Relaxed structures: SrSn0.25Ti0.75O3/Sr0.5Pb0.5Sn0.25Ti0.75O3 on KTaO3(001)

Each layer is strained to the substrate's lattice, and an alloy is one ordered cell. In a superlattice, the layers' middles were held while the interfaces relaxed.

Bulk Sr0.5Pb0.5Sn0.25Ti0.75O3, strained in its (001) plane, started from a⁻a⁻c⁻ tilts (Sr0.5Pb0.5Sn0.25Ti0.75O3), relaxed in r2SCAN:
{"group": "P-1", "cell": {"a": 5.643, "b": 5.643, "c": 7.853, "alpha": 90.01, "beta": 90.15, "gamma": 90.0}, "sites": [["O", "2i", 0.0052, 0.9573, 0.2574], ["O", "2i", 0.2386, 0.2734, 0.0194], ["O", "2i", 0.2479, 0.2524, 0.4826], ["O", "2i", 0.2479, 0.7476, 0.5224], ["O", "2i", 0.2661, 0.7541, 0.9734], ["O", "2i", 0.4959, 0.5361, 0.2522], ["Pb", "2i", 0.4996, 0.0099, 0.2568], ["Sn", "1a", 0, 0, 0], ["Sr", "2i", 0.0029, 0.4995, 0.7458], ["Ti", "1b", 0, 0, 0.5], ["Ti", "1e", 0.5, 0.5, 0], ["Ti", "1h", 0.5, 0.5, 0.5]]}

A superlattice of the two layers (72 O, 6 Pb, 6 Sn, 18 Sr and 18 Ti atoms), relaxed in r2SCAN:
120
Lattice="5.643 0 0 0 5.643 0 0.003 -0.115 47.0194" pbc="T T T"
Sn 5.641 0.004 -0.003
O 4.317 1.567 0.134
O 4.044 4.347 0.141
Sr 2.823 0.091 1.986
O 2.605 2.779 1.968
Pb 0.04 2.977 1.989
O 0.231 5.532 2.017
O 4.219 1.343 3.792
O 4.185 4.204 3.759
Ti 5.639 0.145 3.93
Ti 2.846 2.935 3.925
O 1.412 1.326 4.072
O 1.425 4.17 4.078
Pb 0.064 2.947 5.849
O 5.398 5.514 5.829
Sr 2.827 0.064 5.862
O 3.026 2.798 5.873
O 1.413 1.461 7.647
O 1.515 4.256 7.678
Sn 5.642 -0.014 7.85
Ti 2.82 2.807 7.85
O 4.126 1.359 8.023
O 4.227 4.154 8.053
O 2.611 2.793 9.83
Sr 2.817 5.613 9.845
O 0.246 -0.003 9.871
Pb 5.578 2.801 9.864
O 4.217 1.377 11.623
O 4.217 4.223 11.604
Ti 5.641 -0.021 11.775
Ti 2.82 2.8 11.775
O 1.422 1.378 11.947
O 1.423 4.223 11.927
Sr 2.823 -0.013 13.705
Pb 0.061 2.799 13.686
O 3.028 2.807 13.72
O 5.393 5.603 13.68
O 1.443 1.418 15.498
O 1.497 4.224 15.526
Sn 5.635 -0.024 15.699
Ti 2.79 2.791 15.689
O 4.147 1.366 15.854
O 4.208 4.163 15.885
O 0.234 -0.034 17.713
Sr 2.769 -0.03 17.696
O 2.723 2.773 17.676
Pb 5.38 2.823 17.696
O 4.254 1.336 19.509
O 4.277 4.204 19.472
Ti 5.543 -0.009 19.6
Ti 2.642 2.798 19.629
O 1.486 4.219 19.734
O 1.465 1.356 19.758
Pb 5.463 2.858 21.549
O 5.465 5.53 21.532
Sr 2.776 0.008 21.563
O 3.034 2.799 21.573
O 1.321 1.533 23.423
Sn 5.641 -0.041 23.548
O 1.618 4.324 23.475
Ti 2.791 2.779 23.572
O 4.055 1.254 23.672
O 4.352 4.008 23.722
O 2.621 2.756 25.521
Sr 2.856 5.57 25.541
O 0.175 -0.012 25.566
Sr 0.033 2.748 25.553
O 4.21 1.388 27.343
O 4.178 4.173 27.324
Ti 0.116 -0.052 27.474
Ti 2.936 2.768 27.46
O 1.39 1.327 27.615
O 1.36 4.174 27.585
Sr 2.852 -0.035 29.377
Sr 0.029 2.791 29.384
O 2.999 2.759 29.407
O 5.401 5.559 29.362
O 1.311 1.509 31.215
O 1.577 4.264 31.22
Sn 5.642 -0.068 31.369
Ti 2.821 2.753 31.369
O 4.064 1.242 31.519
O 4.331 3.997 31.523
O 2.625 2.756 33.34
O 0.218 -0.063 33.381
Sr 0.004 2.722 33.372
Sr 2.823 5.539 33.371
O 4.24 1.34 35.148
O 4.223 4.159 35.146
Ti 5.643 -0.08 35.282
Ti 2.822 2.742 35.282
O 1.42 1.324 35.418
O 1.403 4.143 35.415
Sr 2.82 -0.056 37.193
O 3.018 2.727 37.224
Sr 5.64 2.761 37.192
O 5.425 5.546 37.183
O 1.302 1.489 39.031
O 1.589 4.246 39.04
Ti 2.818 2.713 39.195
Sn 5.644 5.538 39.195
O 4.054 1.201 39.345
O 4.344 3.956 39.356
O 0.23 -0.05 41.205
Sr 5.643 2.629 41.185
O 2.614 2.748 41.159
Sr 2.823 5.44 41.181
O 4.209 1.326 42.959
O 4.252 4.143 42.954
Ti 2.819 2.569 43.101
Ti 5.641 5.39 43.104
O 1.436 1.323 43.25
O 1.386 4.139 43.243
O 5.412 -0.068 45.001
Sr 5.639 2.621 45.021
O 3.029 2.746 45.046
Sr 2.82 5.433 45.019
O 1.591 1.175 46.841
O 1.301 3.943 46.834
Ti 2.826 2.698 47.006
